Relaxed crystal structures

Ni2Ga3 (P-3m1), relaxed in r2SCAN+rVV10:
{"group": "P-3m1", "cell": {"a": 4.008, "c": 4.833}, "sites": [["Ni", "2d", "1/3", "2/3", 0.1423], ["Ga", "1a", 0, 0, 0], ["Ga", "2d", "1/3", "2/3", 0.6407]]}
